Relaxed structures: P4/mmm MnAl(001) on P4mm BaTiO3(100)

2 cells of MnAl(001) on 1 of BaTiO3(100), with [1-10] along [010]; the film is strained by +2.3% and +0.8% in the plane and −1.7% along its normal. The learned potential PET-MAD placed the film on the substrate, for up to three pairs of terminations. DFT then relaxed up to 6 Å on each side of the interface, with the rest of the substrate held and the rest of the film rigid, and the same atoms of each slab alone.

The interface (8 Al, 5 Ba, 8 Mn, 15 O and 5 Ti atoms), relaxed in r2SCAN+rVV10:
41
Lattice="3.9762 0 0 0 4.0379 0 0 0 44.8" pbc="T T F"
O 1.981 1.968 6.506
Ba 0.01 0.02 6.551
O 3.968 1.98 8.416
Ti 2.004 2.074 8.399
O 1.986 3.969 8.409
O 1.986 1.972 10.446
Ba 0.004 0.014 10.456
O 0 1.974 12.416
Ti 1.988 2.087 12.416
O 1.988 3.953 12.416
Ba 0 0.013 14.405
O 1.988 1.974 14.405
O 0 1.974 16.392
Ti 1.988 2.087 16.392
O 1.988 3.953 16.392
Ba 0 0.013 18.381
O 1.988 1.974 18.381
O 3.952 1.972 20.384
Ti 2.021 2.082 20.358
O 1.978 3.952 20.38
O 1.98 1.984 22.359
Ba 0.003 4.033 22.368
Ti 1.984 2.005 24.295
O 3.973 1.998 24.399
O 1.984 4.014 24.384
Mn 3.97 2.006 26.335
Mn 1.981 4.032 26.32
Al 1.981 2.01 27.978
Al 3.969 4.028 27.999
Mn 3.97 2.012 29.692
Mn 1.979 4.026 29.694
Al 1.98 2.01 31.434
Al 3.968 4.029 31.434
Mn 3.968 2.01 33.165
Mn 1.98 4.029 33.165
Al 1.98 2.01 34.895
Al 3.968 4.029 34.895
Mn 3.968 2.01 36.625
Mn 1.98 4.029 36.625
Al 1.98 2.01 38.356
Al 3.968 4.029 38.356

The strained slab of P4/mmm MnAl(001) alone (8 Al and 8 Mn atoms), relaxed in r2SCAN+rVV10:
16
Lattice="3.9762 0 0 0 4.0379 0 0 0 25.6" pbc="T T F"
Mn 3.963 2.001 6.734
Mn 1.975 4.02 6.734
Al 1.975 2.001 8.479
Al 3.963 4.02 8.479
Mn 3.963 2.001 10.208
Mn 1.975 4.02 10.208
Al 1.975 2.001 11.935
Al 3.963 4.02 11.935
Mn 3.963 2.001 13.665
Mn 1.975 4.02 13.665
Al 1.975 2.001 15.395
Al 3.963 4.02 15.395
Mn 3.963 2.001 17.126
Mn 1.975 4.02 17.126
Al 1.975 2.001 18.856
Al 3.963 4.02 18.856

The interface (8 Al, 5 Ba, 8 Mn, 15 O and 5 Ti atoms), relaxed in r2SCAN+rVV10:
41
Lattice="3.9762 0 0 0 4.0379 0 0 0 46.08" pbc="T T F"
Ba 0.01 0.02 7.132
O 1.981 1.968 7.086
O 3.968 1.98 8.997
Ti 2.004 2.074 8.979
O 1.986 3.969 8.989
Ba 0.004 0.014 11.037
O 1.986 1.972 11.026
O 0 1.974 12.997
Ti 1.988 2.087 12.997
O 1.988 3.953 12.997
Ba 0 0.013 14.985
O 1.988 1.974 14.985
O 0 1.974 16.973
Ti 1.988 2.087 16.973
O 1.988 3.953 16.973
Ba 0 0.013 18.961
O 1.988 1.974 18.961
Ti 1.998 2.052 20.939
O 3.97 1.976 20.983
O 1.986 3.969 20.978
Ba 0.002 4.021 22.926
O 1.988 1.99 22.972
Ti 1.99 1.992 24.886
O 1.99 4.013 25.041
O 0.002 1.993 25.054
Al 0.003 1.996 26.917
Al 1.99 4.013 26.901
Mn 1.991 1.993 28.415
Mn 0.002 4.016 28.482
Al 0.003 1.996 30.149
Al 1.991 4.014 30.151
Mn 1.991 1.995 31.904
Mn 0.003 4.014 31.904
Al 0.003 1.995 33.634
Al 1.991 4.014 33.634
Mn 1.991 1.995 35.364
Mn 0.003 4.014 35.364
Al 0.003 1.995 37.094
Al 1.991 4.014 37.094
Mn 1.991 1.995 38.825
Mn 0.003 4.014 38.825

The strained slab of P4/mmm MnAl(001) alone (8 Al and 8 Mn atoms), relaxed in r2SCAN+rVV10:
16
Lattice="3.9762 0 0 0 4.0379 0 0 0 25.6" pbc="T T F"
Al 0.007 1.997 6.829
Al 1.996 4.016 6.829
Mn 1.996 1.997 8.454
Mn 0.007 4.016 8.454
Al 0.007 1.997 10.178
Al 1.996 4.016 10.178
Mn 1.995 1.996 11.935
Mn 0.007 4.016 11.935
Al 0.007 1.996 13.665
Al 1.995 4.016 13.665
Mn 1.995 1.996 15.395
Mn 0.007 4.016 15.395
Al 0.007 1.996 17.126
Al 1.995 4.016 17.126
Mn 1.995 1.996 18.856
Mn 0.007 4.016 18.856
